Relaxed crystal structures

Y27GeB53 (P-6m2), relaxed in r2SCAN:
{"group": "P-6m2", "cell": {"a": 9.933, "c": 11.642}, "sites": [["Y", "3j", 0.1113, 0.8887, 0], ["Y", "3j", 0.4444, 0.5556, 0], ["Y", "3j", 0.7778, 0.2222, 0], ["Y", "6n", 0.1138, 0.8862, 0.3277], ["Y", "6n", 0.4444, 0.5556, 0.3334], ["Y", "6n", 0.7766, 0.2234, 0.3313], ["Ge", "1b", 0, 0, 0.5], ["B", "1d", "1/3", "2/3", 0.5], ["B", "1f", "2/3", "1/3", 0.5], ["B", "2g", 0, 0, 0.1667], ["B", "2h", "1/3", "2/3", 0.1661], ["B", "2i", "2/3", "1/3", 0.1657], ["B", "3k", 0.222, 0.778, 0.5], ["B", "3k", 0.5556, 0.4444, 0.5], ["B", "3k", 0.8778, 0.1222, 0.5], ["B", "6m", 0.337, 0.0028, 0.5], ["B", "6n", 0.2229, 0.7771, 0.1658], ["B", "6n", 0.5553, 0.4447, 0.1657], ["B", "6n", 0.8886, 0.1114, 0.1662], ["B", "12o", 0.3345, 0.0005, 0.1658]]}

Y27ZnB53 (P-6m2), relaxed in r2SCAN:
{"group": "P-6m2", "cell": {"a": 9.944, "c": 11.624}, "sites": [["Y", "3j", 0.1112, 0.8888, 0], ["Y", "3j", 0.4446, 0.5554, 0], ["Y", "3j", 0.7779, 0.2221, 0], ["Y", "6n", 0.1141, 0.8859, 0.3295], ["Y", "6n", 0.4446, 0.5554, 0.3333], ["Y", "6n", 0.7768, 0.2232, 0.3316], ["Zn", "1b", 0, 0, 0.5], ["B", "1d", "1/3", "2/3", 0.5], ["B", "1f", "2/3", "1/3", 0.5], ["B", "2g", 0, 0, 0.1679], ["B", "2h", "1/3", "2/3", 0.1663], ["B", "2i", "2/3", "1/3", 0.1657], ["B", "3k", 0.2227, 0.7773, 0.5], ["B", "3k", 0.5555, 0.4445, 0.5], ["B", "3k", 0.8767, 0.1233, 0.5], ["B", "6m", 0.3383, 0.0042, 0.5], ["B", "6n", 0.2228, 0.7772, 0.1662], ["B", "6n", 0.5554, 0.4446, 0.1658], ["B", "6n", 0.8887, 0.1113, 0.1663], ["B", "12o", 0.3342, 0.0005, 0.1659]]}

Y27NiB53 (P-6m2), relaxed in r2SCAN:
{"group": "P-6m2", "cell": {"a": 9.918, "c": 11.637}, "sites": [["Y", "3j", 0.1111, 0.8889, 0], ["Y", "3j", 0.4444, 0.5556, 0], ["Y", "3j", 0.778, 0.222, 0], ["Y", "6n", 0.1128, 0.8872, 0.3303], ["Y", "6n", 0.4446, 0.5554, 0.3327], ["Y", "6n", 0.7767, 0.2233, 0.3308], ["Ni", "1b", 0, 0, 0.5], ["B", "1d", "1/3", "2/3", 0.5], ["B", "1f", "2/3", "1/3", 0.5], ["B", "2g", 0, 0, 0.1663], ["B", "2h", "1/3", "2/3", 0.1667], ["B", "2i", "2/3", "1/3", 0.1656], ["B", "3k", 0.2226, 0.7774, 0.5], ["B", "3k", 0.5565, 0.4435, 0.5], ["B", "3k", 0.8788, 0.1212, 0.5], ["B", "6m", 0.3359, 0.0019, 0.5], ["B", "6n", 0.2224, 0.7776, 0.1667], ["B", "6n", 0.5553, 0.4447, 0.1657], ["B", "6n", 0.8889, 0.1111, 0.1661], ["B", "12o", 0.3339, 0.0003, 0.166]]}

Y27MgB53 (P-6m2), relaxed in r2SCAN:
{"group": "P-6m2", "cell": {"a": 9.94, "c": 11.68}, "sites": [["Y", "3j", 0.1115, 0.8885, 0], ["Y", "3j", 0.4447, 0.5553, 0], ["Y", "3j", 0.7777, 0.2223, 0], ["Y", "6n", 0.1155, 0.8845, 0.3249], ["Y", "6n", 0.4446, 0.5554, 0.3331], ["Y", "6n", 0.7769, 0.2231, 0.33], ["Mg", "1b", 0, 0, 0.5], ["B", "1d", "1/3", "2/3", 0.5], ["B", "1f", "2/3", "1/3", 0.5], ["B", "2g", 0, 0, 0.1681], ["B", "2h", "1/3", "2/3", 0.1659], ["B", "2i", "2/3", "1/3", 0.1653], ["B", "3k", 0.2221, 0.7779, 0.5], ["B", "3k", 0.5566, 0.4434, 0.5], ["B", "3k", 0.8709, 0.1291, 0.5], ["B", "6m", 0.336, 0.0025, 0.5], ["B", "6n", 0.2233, 0.7767, 0.1655], ["B", "6n", 0.5553, 0.4447, 0.1653], ["B", "6n", 0.8886, 0.1114, 0.1654], ["B", "12o", 0.3348, 0.0008, 0.1651]]}

NaY27B53 (P-6m2), no spin, relaxed in r2SCAN:
{"group": "P-6m2", "cell": {"a": 9.936, "c": 11.687}, "sites": [["Y", "3j", 0.1113, 0.8887, 0], ["Y", "3j", 0.4445, 0.5555, 0], ["Y", "3j", 0.7778, 0.2222, 0], ["Y", "6n", 0.1153, 0.8847, 0.3253], ["Y", "6n", 0.4443, 0.5557, 0.3324], ["Y", "6n", 0.7763, 0.2237, 0.3283], ["Na", "1b", 0, 0, 0.5], ["B", "1d", "1/3", "2/3", 0.5], ["B", "1f", "2/3", "1/3", 0.5], ["B", "2g", 0, 0, 0.1685], ["B", "2h", "1/3", "2/3", 0.1662], ["B", "2i", "2/3", "1/3", 0.1643], ["B", "3k", 0.222, 0.778, 0.5], ["B", "3k", 0.5575, 0.4425, 0.5], ["B", "3k", 0.8655, 0.1345, 0.5], ["B", "6m", 0.3354, 0.0026, 0.5], ["B", "6n", 0.223, 0.777, 0.166], ["B", "6n", 0.5551, 0.4449, 0.1649], ["B", "6n", 0.8888, 0.1112, 0.1657], ["B", "12o", 0.3343, 0.0003, 0.1651]]}

Y27BeB53 (P-6m2), no spin, relaxed in r2SCAN:
{"group": "P-6m2", "cell": {"a": 9.93, "c": 11.59}, "sites": [["Y", "3j", 0.111, 0.889, 0], ["Y", "3j", 0.4446, 0.5554, 0], ["Y", "3j", 0.7779, 0.2221, 0], ["Y", "6n", 0.1126, 0.8874, 0.3333], ["Y", "6n", 0.4445, 0.5555, 0.3332], ["Y", "6n", 0.7774, 0.2226, 0.3329], ["Be", "1b", 0, 0, 0.5], ["B", "1d", "1/3", "2/3", 0.5], ["B", "1f", "2/3", "1/3", 0.5], ["B", "2g", 0, 0, 0.1678], ["B", "2h", "1/3", "2/3", 0.1665], ["B", "2i", "2/3", "1/3", 0.1664], ["B", "3k", 0.2229, 0.7771, 0.5], ["B", "3k", 0.5551, 0.4449, 0.5], ["B", "3k", 0.8824, 0.1176, 0.5], ["B", "6m", 0.3373, 0.0031, 0.5], ["B", "6n", 0.2223, 0.7777, 0.1666], ["B", "6n", 0.5556, 0.4444, 0.1663], ["B", "6n", 0.8889, 0.1111, 0.1666], ["B", "12o", 0.3335, 0.0003, 0.1664]]}

Y27AlB53 (P-6m2), no spin, relaxed in r2SCAN:
{"group": "P-6m2", "cell": {"a": 9.948, "c": 11.635}, "sites": [["Y", "3j", 0.1114, 0.8886, 0], ["Y", "3j", 0.4446, 0.5554, 0], ["Y", "3j", 0.7777, 0.2223, 0], ["Y", "6n", 0.1147, 0.8853, 0.3277], ["Y", "6n", 0.4445, 0.5555, 0.3336], ["Y", "6n", 0.7769, 0.2231, 0.3319], ["Al", "1b", 0, 0, 0.5], ["B", "1d", "1/3", "2/3", 0.5], ["B", "1f", "2/3", "1/3", 0.5], ["B", "2g", 0, 0, 0.1677], ["B", "2h", "1/3", "2/3", 0.1659], ["B", "2i", "2/3", "1/3", 0.166], ["B", "3k", 0.2225, 0.7775, 0.5], ["B", "3k", 0.5553, 0.4447, 0.5], ["B", "3k", 0.8773, 0.1227, 0.5], ["B", "6m", 0.3381, 0.0037, 0.5], ["B", "6n", 0.2231, 0.7769, 0.1657], ["B", "6n", 0.5554, 0.4446, 0.1658], ["B", "6n", 0.8885, 0.1115, 0.1659], ["B", "12o", 0.3346, 0.0008, 0.1656]]}

Y27GaB53 (P-6m2), relaxed in r2SCAN:
{"group": "P-6m2", "cell": {"a": 9.945, "c": 11.627}, "sites": [["Y", "3j", 0.1113, 0.8887, 0], ["Y", "3j", 0.4444, 0.5556, 0], ["Y", "3j", 0.7778, 0.2222, 0], ["Y", "6n", 0.1141, 0.8859, 0.3285], ["Y", "6n", 0.4445, 0.5555, 0.3337], ["Y", "6n", 0.7766, 0.2234, 0.3317], ["Ga", "1b", 0, 0, 0.5], ["B", "1d", "1/3", "2/3", 0.5], ["B", "1f", "2/3", "1/3", 0.5], ["B", "2g", 0, 0, 0.1674], ["B", "2h", "1/3", "2/3", 0.1661], ["B", "2i", "2/3", "1/3", 0.1658], ["B", "3k", 0.2224, 0.7776, 0.5], ["B", "3k", 0.5553, 0.4447, 0.5], ["B", "3k", 0.8775, 0.1225, 0.5], ["B", "6m", 0.3381, 0.004, 0.5], ["B", "6n", 0.2229, 0.7771, 0.1659], ["B", "6n", 0.5553, 0.4447, 0.1658], ["B", "6n", 0.8886, 0.1114, 0.1662], ["B", "12o", 0.3345, 0.0006, 0.1658]]}

Y27SiB53 (P-6m2), relaxed in r2SCAN:
{"group": "P-6m2", "cell": {"a": 9.925, "c": 11.638}, "sites": [["Y", "3j", 0.1113, 0.8887, 0], ["Y", "3j", 0.4444, 0.5556, 0], ["Y", "3j", 0.7777, 0.2223, 0], ["Y", "6n", 0.1135, 0.8865, 0.3284], ["Y", "6n", 0.4444, 0.5556, 0.3334], ["Y", "6n", 0.777, 0.223, 0.3318], ["Si", "1b", 0, 0, 0.5], ["B", "1d", "1/3", "2/3", 0.5], ["B", "1f", "2/3", "1/3", 0.5], ["B", "2g", 0, 0, 0.1667], ["B", "2h", "1/3", "2/3", 0.1661], ["B", "2i", "2/3", "1/3", 0.166], ["B", "3k", 0.2221, 0.7779, 0.5], ["B", "3k", 0.5556, 0.4444, 0.5], ["B", "3k", 0.8805, 0.1195, 0.5], ["B", "6m", 0.3361, 0.0018, 0.5], ["B", "6n", 0.2229, 0.7771, 0.1659], ["B", "6n", 0.5554, 0.4446, 0.1659], ["B", "6n", 0.8886, 0.1114, 0.1661], ["B", "12o", 0.3343, 0.0005, 0.1659]]}

Y27CuB53 (P-6m2), relaxed in r2SCAN:
{"group": "P-6m2", "cell": {"a": 9.935, "c": 11.621}, "sites": [["Y", "3j", 0.1111, 0.8889, 0], ["Y", "3j", 0.4445, 0.5555, 0], ["Y", "3j", 0.7779, 0.2221, 0], ["Y", "6n", 0.1134, 0.8866, 0.3306], ["Y", "6n", 0.4446, 0.5554, 0.333], ["Y", "6n", 0.7768, 0.2232, 0.3312], ["Cu", "1b", 0, 0, 0.5], ["B", "1d", "1/3", "2/3", 0.5], ["B", "1f", "2/3", "1/3", 0.5], ["B", "2g", 0, 0, 0.1674], ["B", "2h", "1/3", "2/3", 0.1666], ["B", "2i", "2/3", "1/3", 0.1655], ["B", "3k", 0.2228, 0.7772, 0.5], ["B", "3k", 0.556, 0.444, 0.5], ["B", "3k", 0.8769, 0.1231, 0.5], ["B", "6m", 0.3378, 0.0036, 0.5], ["B", "6n", 0.2226, 0.7774, 0.1666], ["B", "6n", 0.5554, 0.4446, 0.1657], ["B", "6n", 0.8889, 0.1111, 0.1664], ["B", "12o", 0.3338, 0.0003, 0.166]]}

LiY27B53 (P-6m2), relaxed in r2SCAN:
{"group": "P-6m2", "cell": {"a": 9.93, "c": 11.636}, "sites": [["Li", "1a", 0, 0, 0], ["Y", "3k", 0.1111, 0.8889, 0.5], ["Y", "3k", 0.4445, 0.5555, 0.5], ["Y", "3k", 0.7778, 0.2222, 0.5], ["Y", "6n", 0.1137, 0.8863, 0.1702], ["Y", "6n", 0.4444, 0.5556, 0.1673], ["Y", "6n", 0.7768, 0.2232, 0.1697], ["B", "1c", "1/3", "2/3", 0], ["B", "1e", "2/3", "1/3", 0], ["B", "2g", 0, 0, 0.3316], ["B", "2h", "1/3", "2/3", 0.3335], ["B", "2i", "2/3", "1/3", 0.3346], ["B", "3j", 0.2225, 0.7775, 0], ["B", "3j", 0.5565, 0.4435, 0], ["B", "3j", 0.873, 0.127, 0], ["B", "6l", 0.3362, 0.0031, 0], ["B", "6n", 0.2225, 0.7775, 0.3335], ["B", "6n", 0.5553, 0.4447, 0.3344], ["B", "6n", 0.8889, 0.1111, 0.3337], ["B", "12o", 0.3337, 0.0002, 0.3342]]}

LiY27B53 (P-6m2), relaxed in PBEsol:
{"group": "P-6m2", "cell": {"a": 9.844, "c": 11.522}, "sites": [["Li", "1a", 0, 0, 0], ["Y", "3k", 0.1111, 0.8889, 0.5], ["Y", "3k", 0.4444, 0.5556, 0.5], ["Y", "3k", 0.7778, 0.2222, 0.5], ["Y", "6n", 0.1136, 0.8864, 0.1704], ["Y", "6n", 0.4444, 0.5556, 0.1675], ["Y", "6n", 0.7767, 0.2233, 0.17], ["B", "1c", "1/3", "2/3", 0], ["B", "1e", "2/3", "1/3", 0], ["B", "2g", 0, 0, 0.3319], ["B", "2h", "1/3", "2/3", 0.3335], ["B", "2i", "2/3", "1/3", 0.3349], ["B", "3j", 0.2225, 0.7775, 0], ["B", "3j", 0.5567, 0.4433, 0], ["B", "3j", 0.8725, 0.1275, 0], ["B", "6l", 0.3353, 0.0016, 0], ["B", "6n", 0.2224, 0.7776, 0.3335], ["B", "6n", 0.5552, 0.4448, 0.3346], ["B", "6n", 0.8889, 0.1111, 0.3336], ["B", "12o", 0.3336, 0.0002, 0.3343]]}
